Relaxed structures from a DFT study of Ru(cyclo[CCHCHCHCHCH])(chd) adsorbed on Ru(0001) precovered with 2.5 CN per nm²

They can include metastable forms and reference structures, such as a clean host or a free molecule. Learned potentials proposed many of the starting structures, and made any amorphous part.

A slab (C16H13N4Ru101), relaxed in rev-vdW-DF2 with the first 50 atoms held:
134
Lattice="13.5531 0 0 -6.7765 11.7373 0 0 0 25" pbc="T T F"
Ru 0 1.565 6
Ru 2.711 1.565 6
Ru 5.421 1.565 6
Ru 8.132 1.565 6
Ru 10.842 1.565 6
Ru -1.355 3.912 6
Ru 1.355 3.912 6
Ru 4.066 3.912 6
Ru 6.777 3.912 6
Ru 9.487 3.912 6
Ru -2.711 6.26 6
Ru 0 6.26 6
Ru 2.711 6.26 6
Ru 5.421 6.26 6
Ru 8.132 6.26 6
Ru -4.066 8.607 6
Ru -1.355 8.607 6
Ru 1.355 8.607 6
Ru 4.066 8.607 6
Ru 6.776 8.607 6
Ru -5.421 10.955 6
Ru -2.711 10.955 6
Ru 0 10.955 6
Ru 2.711 10.955 6
Ru 5.421 10.955 6
Ru 1.355 0.782 8.138
Ru 4.066 0.782 8.138
Ru 6.777 0.782 8.138
Ru 9.487 0.782 8.138
Ru 12.198 0.782 8.138
Ru 0 3.13 8.138
Ru 2.711 3.13 8.138
Ru 5.421 3.13 8.138
Ru 8.132 3.13 8.138
Ru 10.843 3.13 8.138
Ru -1.355 5.477 8.138
Ru 1.355 5.477 8.138
Ru 4.066 5.477 8.138
Ru 6.777 5.477 8.138
Ru 9.487 5.477 8.138
Ru -2.711 7.825 8.138
Ru 0 7.825 8.138
Ru 2.711 7.825 8.138
Ru 5.421 7.825 8.138
Ru 8.132 7.825 8.138
Ru -4.066 10.172 8.138
Ru -1.355 10.172 8.138
Ru 1.355 10.172 8.138
Ru 4.066 10.172 8.138
Ru 6.777 10.172 8.138
Ru -4.079 8.617 10.244
Ru -1.368 8.62 10.242
Ru 0.004 1.57 10.261
Ru 2.712 1.573 10.293
Ru 5.422 1.553 10.26
Ru 8.12 1.559 10.269
Ru 10.851 1.57 10.291
Ru -1.363 3.913 10.274
Ru 1.361 3.912 10.281
Ru 4.071 3.909 10.261
Ru 6.778 3.919 10.268
Ru 9.489 3.926 10.258
Ru -2.721 6.255 10.259
Ru 0.009 6.257 10.26
Ru 2.718 6.253 10.286
Ru 5.423 6.26 10.29
Ru 8.149 6.254 10.29
Ru 1.361 8.611 10.251
Ru 4.065 8.612 10.267
Ru 6.777 8.609 10.287
Ru -5.427 10.958 10.283
Ru -2.718 10.963 10.269
Ru -0.004 10.953 10.257
Ru 2.719 10.968 10.284
Ru 5.427 10.962 10.256
Ru 1.389 0.805 12.336
Ru 4.022 0.755 12.328
Ru 9.494 0.792 12.326
Ru -0.011 3.117 12.334
Ru 8.095 3.098 12.348
Ru 6.788 5.512 12.336
Ru -2.771 7.826 12.322
Ru 2.725 7.797 12.325
Ru 5.408 7.785 12.333
Ru 8.109 7.835 12.334
Ru 0.01 7.862 12.324
Ru -4.104 10.183 12.32
Ru 6.78 0.739 12.373
Ru 12.225 0.828 12.398
Ru 2.669 3.142 12.394
Ru 5.479 3.092 12.373
Ru 10.885 3.1 12.371
Ru -1.255 5.483 12.385
Ru 1.339 5.508 12.369
Ru 4.066 5.496 12.394
Ru 4.085 10.135 12.35
Ru 6.81 10.14 12.382
Ru -1.405 10.17 12.386
Ru 1.415 10.16 12.374
Ru 9.472 5.539 12.619
C 4.328 3.749 13.803
C 9.414 3.941 13.78
C 5.43 11.183 13.799
C -1.952 6.56 13.998
N -3.209 6.747 14.154
N 9.458 2.805 14.279
N 3.352 4.328 14.296
N 5.351 10.037 14.271
C 0.055 8.889 14.359
C 6.874 0.143 14.512
C -1.168 9.697 14.515
C 1.298 9.658 14.497
C -1.14 11.127 14.549
C 1.318 11.09 14.521
Ru -0.038 6.767 14.588
H 2.208 9.127 14.794
H 2.244 11.588 14.835
H -2.077 9.194 14.855
H -2.046 11.652 14.874
H 6.9 1.123 15.002
H 2.638 6.739 15.648
H 1.425 4.553 15.652
C 0.948 5.462 16.017
C 1.627 6.725 16.071
H -1.091 4.658 16.229
C -0.437 5.525 16.339
C -0.926 6.845 16.617
H -2.014 6.965 16.64
H 1.824 8.644 17.034
C 1.367 7.663 17.23
H -0.477 8.834 17.27
C -0.144 7.805 17.48
H 1.879 7.265 18.125
H -0.393 7.619 18.542

A slab (C16H13N4Ru101), relaxed in rev-vdW-DF2 with the first 50 atoms held:
134
Lattice="13.5531 0 0 -6.7765 11.7373 0 0 0 25" pbc="T T F"
Ru 0 1.565 6
Ru 2.711 1.565 6
Ru 5.421 1.565 6
Ru 8.132 1.565 6
Ru 10.842 1.565 6
Ru -1.355 3.912 6
Ru 1.355 3.912 6
Ru 4.066 3.912 6
Ru 6.777 3.912 6
Ru 9.487 3.912 6
Ru -2.711 6.26 6
Ru 0 6.26 6
Ru 2.711 6.26 6
Ru 5.421 6.26 6
Ru 8.132 6.26 6
Ru -4.066 8.607 6
Ru -1.355 8.607 6
Ru 1.355 8.607 6
Ru 4.066 8.607 6
Ru 6.776 8.607 6
Ru -5.421 10.955 6
Ru -2.711 10.955 6
Ru 0 10.955 6
Ru 2.711 10.955 6
Ru 5.421 10.955 6
Ru 1.355 0.782 8.138
Ru 4.066 0.782 8.138
Ru 6.777 0.782 8.138
Ru 9.487 0.782 8.138
Ru 12.198 0.782 8.138
Ru 0 3.13 8.138
Ru 2.711 3.13 8.138
Ru 5.421 3.13 8.138
Ru 8.132 3.13 8.138
Ru 10.843 3.13 8.138
Ru -1.355 5.477 8.138
Ru 1.355 5.477 8.138
Ru 4.066 5.477 8.138
Ru 6.777 5.477 8.138
Ru 9.487 5.477 8.138
Ru -2.711 7.825 8.138
Ru 0 7.825 8.138
Ru 2.711 7.825 8.138
Ru 5.421 7.825 8.138
Ru 8.132 7.825 8.138
Ru -4.066 10.172 8.138
Ru -1.355 10.172 8.138
Ru 1.355 10.172 8.138
Ru 4.066 10.172 8.138
Ru 6.777 10.172 8.138
Ru 0.008 1.564 10.278
Ru 2.72 1.562 10.271
Ru 5.423 1.561 10.273
Ru 8.135 1.561 10.28
Ru 10.846 1.572 10.261
Ru -1.352 3.919 10.275
Ru 1.364 3.903 10.26
Ru 4.072 3.902 10.268
Ru 6.778 3.904 10.281
Ru 9.478 3.916 10.262
Ru 2.715 6.244 10.256
Ru -2.717 6.26 10.254
Ru -0.003 6.27 10.284
Ru 5.426 6.252 10.266
Ru 8.124 6.264 10.272
Ru -4.071 8.607 10.285
Ru -1.354 8.615 10.275
Ru 1.345 8.61 10.267
Ru 4.075 8.599 10.268
Ru 6.779 8.61 10.258
Ru -0.008 10.947 10.259
Ru -5.413 10.956 10.274
Ru -2.708 10.957 10.287
Ru 2.709 10.954 10.259
Ru 5.433 10.961 10.263
Ru 1.374 0.774 12.324
Ru 4.083 0.77 12.343
Ru 6.773 0.781 12.334
Ru 5.432 3.122 12.338
Ru 8.095 3.142 12.332
Ru 1.353 5.447 12.347
Ru 6.757 5.423 12.331
Ru 4.084 5.451 12.312
Ru 2.684 7.781 12.333
Ru 4.087 10.142 12.339
Ru -4.022 10.202 12.332
Ru -1.367 10.204 12.336
Ru 9.474 0.764 12.385
Ru 12.21 0.792 12.352
Ru 0.005 3.149 12.36
Ru 2.779 3.085 12.403
Ru 10.831 3.157 12.373
Ru -1.368 5.503 12.351
Ru 9.435 5.452 12.381
Ru 0.033 7.833 12.421
Ru 5.393 7.774 12.365
Ru 8.091 7.845 12.376
Ru -2.67 7.864 12.37
Ru 1.394 10.233 12.388
Ru 6.805 10.212 12.398
C 10.85 1.823 13.81
C 1.612 3.759 13.83
C -2.975 6.151 13.816
C 1.952 9.067 14.034
N 1.332 7.951 14.077
N 10.857 0.687 14.312
N 0.614 4.316 14.295
N -2.025 6.764 14.31
C 4.967 9.546 14.372
C 6.354 7.424 14.525
C 5.085 8.089 14.496
C 7.607 8.146 14.525
C 6.237 10.265 14.526
C 7.499 9.592 14.556
Ru 3.08 10.527 14.745
H 6.373 6.368 14.822
H 4.203 7.519 14.803
H 6.203 11.308 14.848
H -5.176 10.16 14.884
H 8.471 7.68 15.007
H 7.217 0.095 15.43
H -0.095 9.413 15.763
C 1.129 11.165 15.957
H 9.305 1.05 16.368
C 2.322 11.719 16.444
C 0.546 9.896 16.517
H 1.484 7.931 16.564
C 3.024 9.43 16.672
H 3.832 8.708 16.813
C 3.352 10.806 16.859
C 1.637 8.926 17.007
H 4.329 11.16 17.191
H -0.128 10.18 17.346
H 1.584 8.795 18.102

A slab (C16H13N4Ru101), relaxed in rev-vdW-DF2 with the first 50 atoms held:
134
Lattice="13.5531 0 0 -6.7765 11.7373 0 0 0 25" pbc="T T F"
Ru 0 1.565 6
Ru 2.711 1.565 6
Ru 5.421 1.565 6
Ru 8.132 1.565 6
Ru 10.842 1.565 6
Ru -1.355 3.912 6
Ru 1.355 3.912 6
Ru 4.066 3.912 6
Ru 6.777 3.912 6
Ru 9.487 3.912 6
Ru -2.711 6.26 6
Ru 0 6.26 6
Ru 2.711 6.26 6
Ru 5.421 6.26 6
Ru 8.132 6.26 6
Ru -4.066 8.607 6
Ru -1.355 8.607 6
Ru 1.355 8.607 6
Ru 4.066 8.607 6
Ru 6.776 8.607 6
Ru -5.421 10.955 6
Ru -2.711 10.955 6
Ru 0 10.955 6
Ru 2.711 10.955 6
Ru 5.421 10.955 6
Ru 1.355 0.782 8.138
Ru 4.066 0.782 8.138
Ru 6.777 0.782 8.138
Ru 9.487 0.782 8.138
Ru 12.198 0.782 8.138
Ru 0 3.13 8.138
Ru 2.711 3.13 8.138
Ru 5.421 3.13 8.138
Ru 8.132 3.13 8.138
Ru 10.843 3.13 8.138
Ru -1.355 5.477 8.138
Ru 1.355 5.477 8.138
Ru 4.066 5.477 8.138
Ru 6.777 5.477 8.138
Ru 9.487 5.477 8.138
Ru -2.711 7.825 8.138
Ru 0 7.825 8.138
Ru 2.711 7.825 8.138
Ru 5.421 7.825 8.138
Ru 8.132 7.825 8.138
Ru -4.066 10.172 8.138
Ru -1.355 10.172 8.138
Ru 1.355 10.172 8.138
Ru 4.066 10.172 8.138
Ru 6.777 10.172 8.138
Ru 0.003 1.565 10.273
Ru 2.718 1.558 10.274
Ru 5.42 1.559 10.261
Ru 8.144 1.563 10.282
Ru 10.838 1.572 10.257
Ru -1.352 3.916 10.269
Ru 1.36 3.903 10.265
Ru 4.065 3.907 10.275
Ru 6.783 3.911 10.293
Ru 9.504 3.935 10.252
Ru 2.715 6.248 10.257
Ru 5.425 6.249 10.267
Ru -2.714 6.266 10.275
Ru -0.005 6.274 10.286
Ru 8.131 6.261 10.274
Ru -4.072 8.603 10.279
Ru -1.352 8.613 10.284
Ru 1.347 8.61 10.26
Ru 4.074 8.6 10.267
Ru 6.783 8.607 10.259
Ru -0.011 10.937 10.261
Ru -5.418 10.953 10.268
Ru -2.709 10.956 10.293
Ru 2.704 10.954 10.257
Ru 5.434 10.957 10.261
Ru 1.365 0.767 12.321
Ru 4.048 0.757 12.344
Ru 12.204 0.795 12.348
Ru -1.4 5.508 12.334
Ru 1.344 5.456 12.345
Ru 4.08 5.456 12.311
Ru 6.759 5.468 12.336
Ru 9.499 5.485 12.337
Ru -2.685 7.823 12.343
Ru 2.671 7.787 12.337
Ru 4.08 10.142 12.338
Ru -4.03 10.192 12.331
Ru -1.387 10.167 12.337
Ru 9.505 0.741 12.381
Ru 6.733 0.76 12.354
Ru -0.005 3.143 12.362
Ru 2.739 3.094 12.393
Ru 5.396 3.111 12.368
Ru 8.135 3.177 12.373
Ru 10.835 3.194 12.384
Ru -0.015 7.81 12.441
Ru 5.392 7.771 12.364
Ru 8.118 7.828 12.388
Ru 1.394 10.224 12.385
Ru 6.801 10.207 12.397
C 10.858 1.841 13.81
C 7.025 2.481 13.842
C 1.58 3.782 13.828
C 1.939 9.058 14.039
N 1.288 7.958 14.073
N 10.813 0.699 14.301
N 6.071 1.881 14.335
N 0.578 4.353 14.277
C 4.955 9.543 14.361
C 6.335 7.416 14.522
C 5.068 8.085 14.488
C 7.591 8.136 14.53
C 6.227 10.259 14.521
C 7.487 9.583 14.559
Ru 3.069 10.517 14.746
H 6.348 6.362 14.828
H 4.183 7.519 14.794
H 6.193 11.303 14.842
H -5.189 10.149 14.891
H 8.446 7.672 15.032
H 0.381 11.72 15.487
H -0.058 9.295 15.861
C 1.111 11.086 15.997
H 9.228 1.029 16.359
C 2.292 11.691 16.448
H 1.616 7.876 16.577
C 0.597 9.801 16.586
C 3.092 9.434 16.684
H 3.934 8.748 16.817
C 3.366 10.823 16.854
C 1.736 8.868 17.037
H 4.335 11.217 17.161
H -0.051 10.072 17.44
H 1.71 8.711 18.131
